Relaxed point defects in ZnO (P42/mnm)

Each is one defect in a periodic cell, named by the atoms that it adds and removes. Nearby atoms may have rearranged, and its site needn't be the most stable one. Unless it was free, the lattice is the bulk crystal's, which may come from another functional.

O in place of one Zn atom (33 O and 31 Zn atoms, charge -2), loosely relaxed in r2SCAN:
64
Lattice="5.5133 5.5133 -6.4974 5.5133 -5.5133 -6.4974 -5.5133 5.5133 -6.4974" pbc="T T T"
Zn 4.514 4.5 -16.233
O 6.524 4.495 -16.204
O 4.506 6.515 -16.204
Zn 9.289 1.733 -14.614
O 7.237 1.772 -14.64
Zn 7.278 3.739 -14.599
O 3.812 3.81 -14.576
Zn 1.799 3.894 -14.581
O 1.773 7.242 -14.631
Zn 3.742 7.272 -14.602
Zn 3.806 1.776 -14.488
O 1.889 1.723 -13.749
O 9.491 0.848 -12.976
Zn 6.715 0.946 -12.962
O 1.022 4.637 -12.98
Zn 0.944 6.683 -12.969
O 0.846 9.504 -12.976
O 4.687 1.013 -12.921
Zn 4.535 4.525 -12.949
Zn 3.702 1.699 -11.402
Zn 1.712 3.666 -11.446
O 3.769 3.756 -11.381
Zn 3.72 7.273 -11.37
O 7.267 1.796 -11.313
O 1.758 7.249 -11.31
O 1.798 1.768 -11.233
O 6.514 -0.936 -9.761
Zn 1.002 0.985 -9.759
O 1.002 4.484 -9.765
O 6.485 4.462 -9.752
O 4.433 6.464 -9.76
Zn 4.523 -0.991 -9.727
O 4.482 1.008 -9.711
Zn 6.471 1.052 -9.74
Zn 4.449 4.438 -9.727
Zn -0.995 4.511 -9.72
O -1.01 6.508 -9.675
Zn 0.994 6.479 -9.727
O 7.36 -3.477 -8.787
O 3.787 -1.765 -8.102
O 1.737 1.742 -8.123
Zn 3.738 1.751 -8.091
Zn 1.746 3.743 -8.14
O 3.733 3.735 -8.102
Zn -3.765 3.791 -8.103
O -1.754 3.778 -8.09
O 1.034 -0.992 -6.484
Zn 4.554 -0.995 -6.486
O -1.009 1.025 -6.48
Zn 0.988 1.008 -6.545
O 1.022 4.458 -6.491
Zn -0.983 4.555 -6.473
Zn 4.549 4.551 -6.468
O 4.457 1.007 -6.448
Zn 1.777 -1.76 -4.874
O 3.789 -1.746 -4.859
O 1.73 1.738 -4.949
Zn -3.767 3.791 -4.85
O -1.749 3.772 -4.856
Zn 3.802 -3.765 -4.845
Zn 3.733 1.746 -4.789
Zn 1.759 3.744 -4.837
O 3.745 3.733 -4.82
Zn 0.882 0.901 -3.415

O in place of one Zn atom (33 O and 31 Zn atoms, charge -1, atomic moments summing to 0.9 μB), loosely relaxed in r2SCAN:
64
Lattice="5.5133 5.5133 -6.4974 5.5133 -5.5133 -6.4974 -5.5133 5.5133 -6.4974" pbc="T T T"
Zn 4.536 4.539 -16.24
O 1.792 7.216 -14.652
Zn 9.253 1.737 -14.628
O 7.186 1.802 -14.643
O 3.772 3.756 -14.593
Zn 1.819 4.009 -14.576
Zn 4.11 1.828 -14.497
O 2.148 1.165 -14.071
O 9.443 0.838 -12.987
O 1.038 4.647 -12.962
Zn 4.53 4.551 -12.958
Zn 0.924 6.754 -12.984
O 0.806 9.402 -12.979
Zn 6.789 0.942 -12.949
O 4.723 1.018 -12.891
Zn 3.713 1.722 -11.393
O 1.778 1.776 -11.368
Zn 1.73 3.706 -11.405
O 3.779 3.766 -11.386
Zn 3.708 7.279 -11.395
O 7.266 1.809 -11.293
O 1.752 7.24 -11.309
Zn 1.729 9.288 -11.346
Zn 1.033 1.021 -9.819
O 0.983 4.485 -9.75
O 4.411 6.481 -9.774
O 1.017 -0.989 -9.713
Zn 4.487 -0.997 -9.733
O 6.503 -0.996 -9.744
O -0.984 1.02 -9.723
O 4.478 0.994 -9.726
Zn 6.462 1.03 -9.745
Zn -1.012 4.508 -9.725
Zn 4.468 4.453 -9.731
O -1.039 6.522 -9.696
Zn 1.009 6.464 -9.735
O 6.804 -3.531 -8.214
O 3.788 -1.769 -8.095
Zn 1.77 -1.736 -8.097
O 1.727 1.732 -8.13
Zn -1.751 1.783 -8.122
Zn 3.73 1.753 -8.112
Zn 1.751 3.734 -8.14
O 3.733 3.733 -8.122
Zn -3.758 3.787 -8.101
O -1.752 3.795 -8.083
O 1.023 -0.977 -6.476
Zn 4.564 -0.989 -6.487
O -0.995 1.033 -6.497
Zn 1.007 1.026 -6.51
O 4.451 1.01 -6.471
O 1.037 4.462 -6.492
Zn 4.539 4.549 -6.481
Zn -0.962 4.551 -6.469
Zn 3.803 -3.747 -4.855
Zn 1.768 -1.744 -4.858
O 3.787 -1.736 -4.869
O 1.741 1.756 -4.862
O -1.762 3.778 -4.87
Zn 3.77 1.779 -4.834
Zn 1.775 3.777 -4.85
O 3.748 3.75 -4.807
Zn 0.849 0.951 -3.397
O 0.997 -0.99 -3.235

Zn in place of one O atom (31 O and 33 Zn atoms, charge +2), relaxed in r2SCAN:
64
Lattice="5.5133 5.5133 -6.4974 5.5133 -5.5133 -6.4974 -5.5133 5.5133 -6.4974" pbc="T T T"
O 4.461 6.448 -16.255
Zn 4.504 4.432 -16.239
O 6.529 4.487 -16.23
O 7.26 1.748 -14.663
O 1.724 1.696 -14.589
Zn 3.76 1.674 -14.618
Zn 9.26 1.742 -14.633
O 3.756 3.677 -14.618
Zn 3.767 7.22 -14.635
Zn 1.752 3.692 -14.516
O 1.688 7.177 -14.45
Zn 0.94 0.932 -12.996
O 4.521 0.938 -12.998
Zn 6.532 1.021 -13
O 9.995 0.975 -12.996
Zn 4.571 4.368 -13
Zn 1.685 5.725 -13.011
O 4.398 6.396 -12.998
Zn 0.374 7.891 -12.982
O 0.949 9.8 -12.993
Zn 1.756 3.698 -11.486
O 1.69 7.167 -11.546
O 1.726 1.697 -11.405
Zn 3.763 1.674 -11.378
Zn 9.258 1.744 -11.362
O 3.756 3.679 -11.379
Zn 3.764 7.215 -11.361
O 7.258 1.748 -11.334
Zn 0.946 0.996 -9.761
Zn -0.935 4.45 -9.772
Zn 4.509 4.428 -9.755
O 1.065 4.475 -9.835
O 6.532 4.487 -9.76
O -1.005 6.449 -9.751
Zn 1.006 6.503 -9.796
Zn 4.582 -1.064 -9.726
O 6.58 -1.036 -9.67
O 4.508 0.936 -9.747
Zn 6.518 0.993 -9.702
O 4.46 6.446 -9.741
Zn 3.631 1.636 -8.185
Zn 1.749 3.744 -8.166
Zn -3.611 3.867 -8.202
Zn 1.804 -1.755 -8.106
O 3.837 -1.761 -8.073
O 1.665 1.736 -8.124
O -1.683 3.697 -8.129
O 3.781 3.661 -8.122
O 1.032 -1.018 -6.498
Zn 4.652 -0.967 -6.503
Zn 0.92 0.979 -6.501
O 4.501 1.03 -6.499
Zn -0.908 4.462 -6.501
O 1.091 4.509 -6.501
Zn 4.253 4.577 -6.5
Zn 1.803 -1.755 -4.891
O 3.838 -1.759 -4.931
O 1.663 1.735 -4.876
O -1.683 3.696 -4.871
O 3.784 3.658 -4.879
Zn 3.627 1.634 -4.812
Zn 1.751 3.744 -4.837
Zn -3.606 3.876 -4.79
Zn 0.945 0.995 -3.238

Zn in place of one O atom (31 O and 33 Zn atoms, charge +3, atomic moments summing to 0.7 μB), relaxed in r2SCAN:
64
Lattice="5.5133 5.5133 -6.4974 5.5133 -5.5133 -6.4974 -5.5133 5.5133 -6.4974" pbc="T T T"
Zn 4.548 4.52 -16.22
Zn 9.216 1.61 -14.688
Zn 7.195 3.629 -14.674
Zn 1.876 3.673 -14.672
O 1.814 1.707 -14.617
Zn 3.843 1.697 -14.629
O 7.262 1.688 -14.629
O 3.842 3.731 -14.581
O 1.768 7.224 -14.595
Zn 1.21 0.843 -12.995
Zn 6.503 0.939 -12.995
O 4.518 0.956 -12.995
Zn 4.585 4.546 -12.994
Zn 0.855 6.775 -12.996
O 1.013 9.936 -12.995
O 1.812 1.705 -11.373
Zn 3.841 1.697 -11.362
O 7.263 1.688 -11.363
O 3.84 3.732 -11.41
O 1.768 7.224 -11.396
Zn 9.216 1.609 -11.304
Zn 7.199 3.63 -11.314
Zn 1.873 3.67 -11.32
Zn -0.995 4.476 -9.811
O 1.024 4.476 -9.828
Zn 4.547 4.52 -9.772
O -0.988 6.49 -9.784
Zn 1.004 6.47 -9.788
O 1.043 -1.019 -9.738
Zn 4.519 -1.037 -9.684
O 6.538 -1.036 -9.666
O -0.963 1 -9.716
Zn 1.038 0.992 -9.727
O 4.526 0.977 -9.71
Zn 6.517 0.958 -9.707
Zn 3.785 1.895 -8.194
O -1.722 3.747 -8.166
Zn -1.73 1.749 -8.106
O 1.794 1.788 -8.139
Zn -3.711 3.745 -8.145
Zn 1.743 3.796 -8.143
O 3.761 3.877 -8.126
O 3.89 -1.794 -7.968
O 4.648 -4.322 -6.498
Zn 5.23 -2.304 -6.499
O 1.333 -0.907 -6.498
Zn 3.358 -0.493 -6.499
O -0.952 0.984 -6.498
O 4.448 1.084 -6.498
Zn 0.992 1.18 -6.498
Zn -1.008 4.459 -6.498
O 1 4.47 -6.499
Zn 4.543 4.553 -6.498
O 3.887 -1.794 -5.029
Zn -1.73 1.748 -4.89
O 1.794 1.789 -4.857
Zn -3.711 3.745 -4.851
Zn 1.744 3.797 -4.854
O 3.761 3.876 -4.87
Zn 3.784 1.894 -4.802
O -1.722 3.746 -4.831
O 1.042 -1.018 -3.257
O -0.964 0.999 -3.279
Zn 1.038 0.993 -3.269

One interstitial Zn atom (64 O and 65 Zn atoms, charge +2), relaxed in r2SCAN:
129
Lattice="0 11.0267 -6.4974 11.0267 0 -6.4974 -11.0267 0 -6.4974" pbc="T T T"
Zn 0.962 6.49 -16.243
Zn -1.024 10.001 -16.247
O 0.988 10 -16.245
O 1.724 7.191 -14.603
O -3.78 7.254 -14.612
Zn -1.776 7.267 -14.643
Zn 3.741 7.254 -14.617
Zn 1.718 9.239 -14.611
O 3.716 9.249 -14.622
Zn -3.764 9.255 -14.642
O -1.767 9.262 -14.625
O -1.084 1.101 -12.995
Zn 0.429 2.257 -12.998
O 0.898 4.261 -12.997
Zn -1.228 4.577 -12.996
Zn 4.55 4.559 -12.995
Zn -4.529 6.498 -12.994
O -1.034 6.511 -12.995
Zn 0.937 6.477 -12.995
O 4.51 6.534 -12.994
Zn 6.527 6.553 -12.995
Zn -6.458 9.82 -12.995
O -9.924 9.948 -12.995
O -4.519 10.007 -12.996
Zn -1.031 10.001 -12.995
O 0.972 9.994 -12.995
Zn 4.477 9.979 -12.995
O 6.485 10.021 -12.996
O 1.725 1.736 -11.479
O -3.855 1.748 -11.369
O -1.786 3.728 -11.364
Zn -3.81 3.751 -11.363
O 3.792 3.796 -11.369
O -9.286 7.178 -11.371
Zn -7.281 7.216 -11.368
O 1.724 7.191 -11.386
O -3.78 7.254 -11.377
Zn 3.741 7.253 -11.372
O 7.267 7.294 -11.368
Zn 9.269 7.286 -11.392
O -7.297 9.238 -11.366
Zn 1.718 9.239 -11.38
O 3.716 9.248 -11.369
O -1.767 9.262 -11.364
Zn 7.286 9.299 -11.389
O 9.307 9.309 -11.418
Zn -1.891 1.705 -11.306
Zn 3.858 1.851 -11.289
Zn 1.845 3.869 -11.293
Zn -1.776 7.267 -11.346
Zn -9.32 9.14 -11.307
Zn -3.764 9.255 -11.349
Zn 0.974 0.984 -9.794
Zn -6.498 4.529 -9.801
O 6.515 4.519 -9.753
Zn 9.976 4.494 -9.759
O 4.5 6.516 -9.753
Zn 6.511 6.535 -9.759
O 9.993 6.503 -9.759
Zn 4.486 9.978 -9.755
O 6.497 10.005 -9.754
Zn -4.556 0.973 -9.747
O -1.036 0.987 -9.744
O 4.459 0.966 -9.73
Zn 6.471 0.973 -9.745
O -4.512 4.521 -9.74
Zn -1.05 4.492 -9.736
O 0.965 4.478 -9.736
Zn 4.528 4.529 -9.692
O -6.527 6.517 -9.738
Zn -4.516 6.537 -9.732
O -1.034 6.502 -9.733
Zn 0.962 6.49 -9.746
Zn -6.541 9.979 -9.739
O -4.531 10.006 -9.741
Zn -1.023 10 -9.743
O 0.989 10.001 -9.745
Zn 9.134 1.705 -8.187
Zn -7.166 1.85 -8.203
Zn -9.181 3.869 -8.203
Zn 1.707 9.14 -8.186
O -3.857 1.74 -8.109
Zn -1.811 1.721 -8.115
O 1.693 1.717 -8.148
Zn 3.695 1.714 -8.107
O 7.171 1.747 -8.123
O -1.788 3.719 -8.126
Zn 1.714 3.723 -8.112
O 3.728 3.729 -8.128
O 9.24 3.728 -8.13
O -7.234 3.796 -8.123
Zn -3.786 3.755 -8.119
Zn 7.216 3.751 -8.129
O 1.741 7.178 -8.121
Zn 3.746 7.216 -8.123
O -3.759 7.295 -8.124
Zn -1.758 7.286 -8.1
O 3.73 9.238 -8.128
Zn -3.74 9.3 -8.105
O -1.719 9.309 -8.074
O -9.3 1.736 -8.015
Zn -8.78 0.445 -6.498
O -6.775 0.906 -6.497
Zn -4.556 0.95 -6.497
O -1.059 0.975 -6.497
Zn 0.956 0.982 -6.497
O 4.439 0.963 -6.497
Zn 6.435 0.991 -6.497
O -4.499 4.532 -6.497
Zn -1.052 4.473 -6.498
O 0.958 4.451 -6.498
Zn 4.479 4.475 -6.497
O 6.493 4.492 -6.498
Zn 0.976 6.445 -6.497
O -1.023 6.484 -6.497
O 4.49 6.488 -6.497
Zn -0.899 10.126 -6.497
O -3.857 1.739 -4.886
Zn -1.811 1.721 -4.879
Zn 3.695 1.714 -4.887
O -1.788 3.719 -4.871
Zn 1.714 3.723 -4.885
O 3.728 3.73 -4.866
Zn -3.786 3.755 -4.876
O 1.693 1.717 -4.847
O -1.036 0.986 -3.25
O 4.459 0.966 -3.264
O 0.965 4.478 -3.261
Zn 0.975 0.984 -3.201

One Zn vacancy (64 O and 63 Zn atoms, charge -2), relaxed in r2SCAN:
127
Lattice="0 11.0267 -6.4974 11.0267 0 -6.4974 -11.0267 0 -6.4974" pbc="T T T"
Zn -0.991 10.033 -16.253
O -1.007 6.523 -16.241
Zn 1.011 6.49 -16.219
O -4.501 10.028 -16.242
O 1.011 10.01 -16.223
Zn 4.516 10.038 -16.241
O -3.762 7.271 -14.625
Zn -1.752 7.278 -14.623
O 1.749 7.277 -14.606
Zn 3.755 7.275 -14.614
Zn -3.746 9.281 -14.624
O -1.74 9.283 -14.614
Zn 1.771 9.283 -14.613
O 3.777 9.285 -14.611
O -4.489 4.531 -12.996
Zn -0.987 4.493 -12.996
O 1.007 4.534 -12.995
O -6.505 6.534 -12.994
Zn -4.504 6.533 -12.995
O -1.022 6.519 -12.995
Zn 0.995 6.511 -12.994
O 4.511 6.529 -12.994
Zn 6.517 6.523 -12.995
Zn -6.53 10.036 -12.995
O -4.504 10.009 -12.995
Zn -0.988 10.036 -12.995
O 1.016 10.03 -12.995
O 6.524 10.023 -12.995
Zn 4.53 10.06 -12.995
Zn -1.756 1.746 -11.359
Zn 3.664 1.706 -11.401
Zn 1.71 3.663 -11.403
Zn -3.752 3.776 -11.366
O -1.745 3.767 -11.365
O 3.769 3.765 -11.381
Zn -7.259 7.27 -11.363
O -3.762 7.271 -11.365
Zn -1.752 7.277 -11.367
O 1.749 7.277 -11.383
Zn 3.755 7.275 -11.374
O 7.268 7.274 -11.375
Zn 9.293 7.297 -11.374
Zn -9.276 9.271 -11.357
O -7.255 9.277 -11.363
Zn -3.746 9.28 -11.367
O -1.74 9.282 -11.377
Zn 1.771 9.284 -11.377
O 3.777 9.285 -11.378
Zn 7.299 9.298 -11.373
O 9.276 9.274 -11.351
O -3.822 1.798 -11.327
O 1.755 1.754 -11.31
O -9.236 7.206 -11.325
Zn 1.001 1.004 -9.778
O 4.496 1.007 -9.757
Zn 6.488 1.017 -9.769
O 1.01 4.497 -9.761
Zn 4.511 4.505 -9.771
O 6.531 4.523 -9.758
Zn 1.011 6.49 -9.769
O 4.517 6.526 -9.757
Zn 6.518 6.524 -9.757
O 1.011 10.012 -9.766
O -6.533 1.008 -9.731
Zn -4.539 1.019 -9.723
O -1.02 1.008 -9.726
O -10.017 4.498 -9.734
Zn -6.517 4.506 -9.722
O -4.497 4.523 -9.736
Zn -0.986 4.512 -9.745
O -6.51 6.526 -9.734
Zn -4.509 6.524 -9.735
O -1.007 6.522 -9.747
O -4.5 10.026 -9.749
Zn -0.991 10.033 -9.738
Zn 4.515 10.039 -9.748
O -9.277 1.758 -8.18
O 7.203 1.798 -8.166
O 1.791 7.206 -8.166
Zn -7.368 1.707 -8.089
Zn 9.269 1.746 -8.135
O -3.755 1.755 -8.108
Zn -1.75 1.769 -8.116
O 1.753 1.756 -8.114
Zn 3.763 1.761 -8.125
Zn -9.318 3.667 -8.091
O -7.258 3.765 -8.112
Zn -3.749 3.761 -8.118
O -1.739 3.774 -8.114
Zn 1.764 3.766 -8.128
O 3.781 3.777 -8.125
Zn 7.274 3.775 -8.128
O 9.282 3.766 -8.129
O -3.759 7.274 -8.118
Zn -1.734 7.297 -8.118
Zn 3.768 7.27 -8.128
Zn -3.727 9.298 -8.119
O -1.75 9.274 -8.141
Zn 1.75 9.272 -8.134
O 3.771 9.277 -8.128
O 9.524 0.879 -6.498
O -6.498 1.003 -6.497
Zn -4.521 0.999 -6.498
O -1.004 1.013 -6.498
Zn 1.009 1.016 -6.497
O 4.542 1.03 -6.496
Zn 6.62 1.002 -6.497
Zn -6.518 4.506 -6.498
O -4.494 4.517 -6.498
Zn -0.964 4.528 -6.498
O 1.033 4.545 -6.499
Zn 4.524 4.521 -6.498
O -1.008 6.521 -6.497
Zn 0.999 6.62 -6.497
O 0.884 9.526 -6.497
Zn -0.922 10.101 -6.498
O -3.756 1.755 -4.887
Zn -1.75 1.769 -4.88
O 1.751 1.757 -4.88
Zn 3.762 1.761 -4.868
Zn -3.749 3.761 -4.878
O -1.739 3.774 -4.882
Zn 1.764 3.767 -4.87
O 3.78 3.777 -4.871
O -1.021 1.008 -3.27
Zn -0.987 4.512 -3.251
Zn 0.999 1.006 -3.215

One interstitial O atom (65 O and 64 Zn atoms, charge -2), relaxed in r2SCAN:
129
Lattice="0 11.0267 -6.4974 11.0267 0 -6.4974 -11.0267 0 -6.4974" pbc="T T T"
Zn -0.981 10.002 -16.259
O 1.02 10.019 -16.263
Zn 3.754 7.238 -14.609
O -3.777 7.266 -14.621
Zn -1.768 7.285 -14.629
O 1.746 7.293 -14.632
Zn -3.796 9.287 -14.592
O -1.772 9.283 -14.621
Zn 1.772 9.295 -14.649
O 3.78 9.258 -14.602
Zn -0.989 4.522 -12.997
O 1 4.589 -13.032
Zn -4.524 6.505 -12.996
O -1.032 6.54 -12.997
O 4.48 6.462 -12.979
Zn 6.479 6.49 -12.997
Zn 0.983 6.568 -13.018
Zn -1.019 10.031 -12.996
O 1.004 10.014 -13.004
Zn 4.497 10.033 -12.986
O 6.501 10.013 -12.983
Zn 9.898 9.985 -13
O -4.542 10.075 -13.005
Zn -6.627 10.212 -12.904
O -8.269 11.025 -12.178
Zn 3.569 1.64 -11.448
O -3.711 1.728 -11.384
Zn -1.643 1.764 -11.384
Zn -3.737 3.727 -11.377
O 3.709 3.726 -11.357
O -1.733 3.774 -11.371
Zn 1.712 3.882 -11.364
Zn -7.225 7.145 -11.363
Zn 3.746 7.244 -11.367
O 7.238 7.239 -11.375
O -9.223 7.302 -11.357
O -3.781 7.253 -11.37
Zn -1.777 7.3 -11.377
O 1.738 7.282 -11.384
Zn 9.255 7.282 -11.375
Zn -3.872 9.262 -11.385
O -1.804 9.299 -11.384
Zn 1.766 9.285 -11.375
O 3.77 9.267 -11.358
Zn -9.082 9.386 -11.448
O 1.359 2.013 -11.31
O -6.865 9.012 -11.311
Zn 7.208 9.252 -11.348
O 9.188 9.27 -11.335
O -6.511 1.021 -9.754
Zn -4.49 0.999 -9.754
Zn 0.996 1.001 -9.753
O 4.493 1.007 -9.765
Zn 6.494 1.025 -9.762
O -4.485 4.483 -9.758
Zn 4.505 4.47 -9.771
O 6.524 4.492 -9.752
O -1.029 6.543 -9.757
O 10.017 6.535 -9.752
Zn -10.018 6.557 -9.771
Zn -6.509 10.026 -9.754
Zn -1.025 10.028 -9.755
O 0.997 10.006 -9.755
O -1.038 0.965 -9.73
O -10.015 4.534 -9.747
Zn -6.498 4.453 -9.74
Zn -0.988 4.526 -9.745
Zn 10.039 4.525 -9.743
O 1.003 4.596 -9.697
O -6.516 6.431 -9.696
Zn -4.526 6.501 -9.744
O 4.502 6.494 -9.745
Zn 6.5 6.502 -9.742
Zn 0.984 6.574 -9.74
Zn 4.482 10.041 -9.713
O 6.487 10.018 -9.732
O -4.475 10.063 -9.731
Zn 3.741 1.731 -8.151
O -3.678 1.753 -8.171
O -1.835 9.274 -8.171
O -9.28 1.736 -8.093
O 7.284 1.744 -8.123
Zn 9.308 1.739 -8.093
Zn -7.271 1.756 -8.095
Zn -1.701 1.768 -8.124
O 1.734 1.768 -8.104
Zn -9.299 3.735 -8.112
Zn -3.742 3.742 -8.128
O 3.767 3.733 -8.135
Zn 7.281 3.742 -8.132
O -7.308 3.789 -8.138
O -1.724 3.782 -8.113
Zn 1.76 3.789 -8.113
O 9.291 3.76 -8.124
O -3.79 7.245 -8.113
O 1.793 7.239 -8.137
Zn -1.772 7.285 -8.127
Zn 3.785 7.291 -8.111
Zn -3.812 9.258 -8.124
Zn 1.758 9.272 -8.096
O 3.766 9.29 -8.093
Zn -4.385 1.042 -6.503
O -0.989 1.013 -6.484
Zn 1.015 0.993 -6.489
O 4.508 1.012 -6.505
Zn 6.53 0.996 -6.498
O 10.055 0.952 -6.506
O -6.254 1.396 -6.543
Zn -6.509 4.396 -6.485
O -4.498 4.487 -6.504
Zn -0.966 4.537 -6.5
Zn 4.531 4.459 -6.521
O 6.545 4.487 -6.501
O 1.033 4.565 -6.483
O 4.513 6.437 -6.533
O -1.016 6.54 -6.503
Zn 0.995 6.631 -6.485
O 0.741 9.635 -6.544
Zn -9.911 0.813 -6.406
Zn 3.747 1.742 -4.876
O 1.742 1.76 -4.86
Zn -3.742 3.745 -4.879
O 3.775 3.745 -4.886
O -1.724 3.788 -4.878
Zn 1.767 3.783 -4.871
O -3.675 1.757 -4.837
Zn -1.696 1.775 -4.849
O -0.975 1.009 -3.233
Zn 1.03 0.985 -3.215
